Relaxed surfaces of CsSe2Pd4Cl4 (I-4m2)

Miller indices refer to the conventional cell with roughly a = 7.0 Å, c = 13.6 Å. A slab's termination, or an adsorbate's site, needn't be the most stable one. Unless it was free, the lattice is the bulk crystal's, which may come from another functional.

A (101) slab (8 Cl, 2 Cs, 8 Pd and 4 Se atoms), relaxed in RPBE with the first 11 atoms held:
22
Lattice="7.4031 0 0 -3.7016 7.7774 0 0 0 27.8717" pbc="T T F"
Cl 3.702 5.868 11.365
Cs 0 6.016 11.445
Pd 3.702 3.635 12.259
Cl 3.702 1.427 13.171
Se 3.702 4.254 14.701
Cl 0 4.402 14.781
Pd 3.702 1.871 15.519
Pd -1.848 5.755 15.513
Pd 1.848 5.755 15.513
Cl 3.702 7.081 16.231
Se 0 7.262 16.329
Se 0 0.002 8.138
Cl 3.702 0.141 8.318
Pd 1.839 1.478 9.002
Pd 5.565 1.478 9.002
Pd 3.702 5.508 8.992
Cl 0 2.817 9.688
Se 3.702 3.038 9.757
Cl 3.702 2.333 17.91
Cs 0 2.681 18.117
Pd 3.702 0.043 18.687
Cl 0 5.751 19.7

A (101) slab (8 Cl, 2 Cs, 8 Pd and 4 Se atoms), relaxed in RPBE with the first 11 atoms held:
22
Lattice="7.4031 0 0 -3.7016 7.7774 0 0 0 27.8717" pbc="T T F"
Cl 0 5.751 6.921
Pd 3.702 0.043 7.935
Cs 0 2.681 8.505
Cl 3.702 2.333 8.712
Se 0 7.262 10.293
Cl 3.702 7.081 10.391
Pd 3.702 1.871 11.103
Pd -1.848 5.755 11.109
Pd 1.848 5.755 11.109
Cl 0 4.402 11.841
Se 3.702 4.254 11.921
Cl 3.702 1.448 13.461
Pd 3.702 3.663 14.339
Cl 3.702 5.931 14.992
Cs 0 6.136 15.366
Cl 0 2.72 16.57
Se 3.702 3.143 16.812
Pd 3.702 5.635 17.427
Pd 1.838 1.574 17.542
Pd 5.565 1.574 17.542
Se 0 0.082 18.369
Cl 3.702 0.376 18.463

A (101) slab with O added as an adsorbate (8 Cl, 2 Cs, 1 O, 8 Pd and 4 Se atoms), relaxed in RPBE with the first 11 atoms held:
23
Lattice="7.4031 0 0 -3.7016 7.7774 0 0 0 27.8717" pbc="T T F"
Cl 0 5.751 6.921
Pd 3.702 0.043 7.935
Cs 0 2.681 8.505
Cl 3.702 2.333 8.712
Se 0 7.262 10.293
Cl 3.702 7.081 10.391
Pd 3.702 1.871 11.103
Pd -1.848 5.755 11.109
Pd 1.848 5.755 11.109
Cl 0 4.402 11.841
Se 3.702 4.254 11.921
Cl 3.695 1.493 13.483
Pd 3.705 3.737 14.351
Cl 3.715 6.038 14.904
Cs 0.013 6.184 15.265
Se 3.704 3.428 16.876
Cl 0.002 3.265 17.269
Pd 3.708 5.967 17.283
Pd 1.921 1.882 17.802
Pd 5.488 1.882 17.8
Se 0.003 0.375 18.295
Cl 3.704 0.439 18.39
O 3.703 6.688 19.27

A (101) slab (8 Cl, 2 Cs, 8 Pd and 4 Se atoms), relaxed in RPBE with the first 11 atoms held:
22
Lattice="7.4031 0 0 -3.7016 7.7774 0 0 0 27.8717" pbc="T T F"
Cl 0 5.751 6.921
Pd 3.702 0.043 7.935
Cs 0 2.681 8.505
Cl 3.702 2.333 8.712
Se 0 7.262 10.293
Cl 3.702 7.081 10.391
Pd 3.702 1.871 11.103
Pd -1.848 5.755 11.109
Pd 1.848 5.755 11.109
Cl 0 4.402 11.841
Se 3.702 4.254 11.921
Cl 3.699 1.456 13.461
Pd 3.703 3.666 14.352
Cl 3.71 5.937 15.01
Cs 0.01 6.06 15.152
Se 3.701 3.157 16.838
Cl -0.001 2.994 17.035
Pd 3.703 5.643 17.445
Pd 1.838 1.595 17.572
Pd 5.564 1.594 17.574
Cl 3.701 0.211 18.171
Se 0 0.095 18.37

A (101) slab with O2H added as an adsorbate (8 Cl, 2 Cs, 1 H, 2 O, 8 Pd and 4 Se atoms), relaxed in RPBE with the first 11 atoms held:
25
Lattice="7.4031 0 0 -3.7016 7.7774 0 0 0 27.8717" pbc="T T F"
Se 0 0.002 6.888
Cl 3.702 0.141 7.068
Pd 3.702 5.508 7.742
Pd 1.839 1.478 7.752
Pd 5.565 1.478 7.752
Cl 0 2.817 8.438
Se 3.702 3.038 8.507
Cl 3.702 5.868 10.115
Cs 0 6.016 10.195
Pd 3.702 3.635 11.009
Cl 3.702 1.427 11.921
Se 3.711 4.267 13.434
Cl 0.017 4.337 13.74
Pd 3.69 1.883 14.243
Pd -1.838 5.779 14.233
Pd 1.863 5.785 14.204
Cl 3.711 7.223 14.663
Se 0.023 7.282 15.018
Cl 3.653 2.373 16.562
Pd 4.18 0.152 17.34
Cs -0.079 2.47 17.804
Cl 0.922 5.784 18.19
O 4.681 1.015 19.101
O 5.876 0.464 19.712
H 1.914 7.302 19.844

A (101) slab (8 Cl, 2 Cs, 8 Pd and 4 Se atoms), relaxed in RPBE with the first 11 atoms held:
22
Lattice="7.4031 0 0 -3.7016 7.7774 0 0 0 27.8717" pbc="T T F"
Se 0 0.002 6.888
Cl 3.702 0.141 7.068
Pd 3.702 5.508 7.742
Pd 1.839 1.478 7.752
Pd 5.565 1.478 7.752
Cl 0 2.817 8.438
Se 3.702 3.038 8.507
Cl 3.702 5.868 10.115
Cs 0 6.016 10.195
Pd 3.702 3.635 11.009
Cl 3.702 1.427 11.921
Se 3.699 4.268 13.433
Cl -0.004 4.398 13.605
Pd -1.86 5.793 14.232
Pd 1.853 5.793 14.233
Pd 3.699 1.878 14.252
Cl 3.698 7.21 14.82
Se -0.004 7.279 15.03
Cl 3.697 2.343 16.64
Cs -0.003 2.652 16.892
Pd 3.692 0.045 17.397
Cl -0.013 5.751 18.409
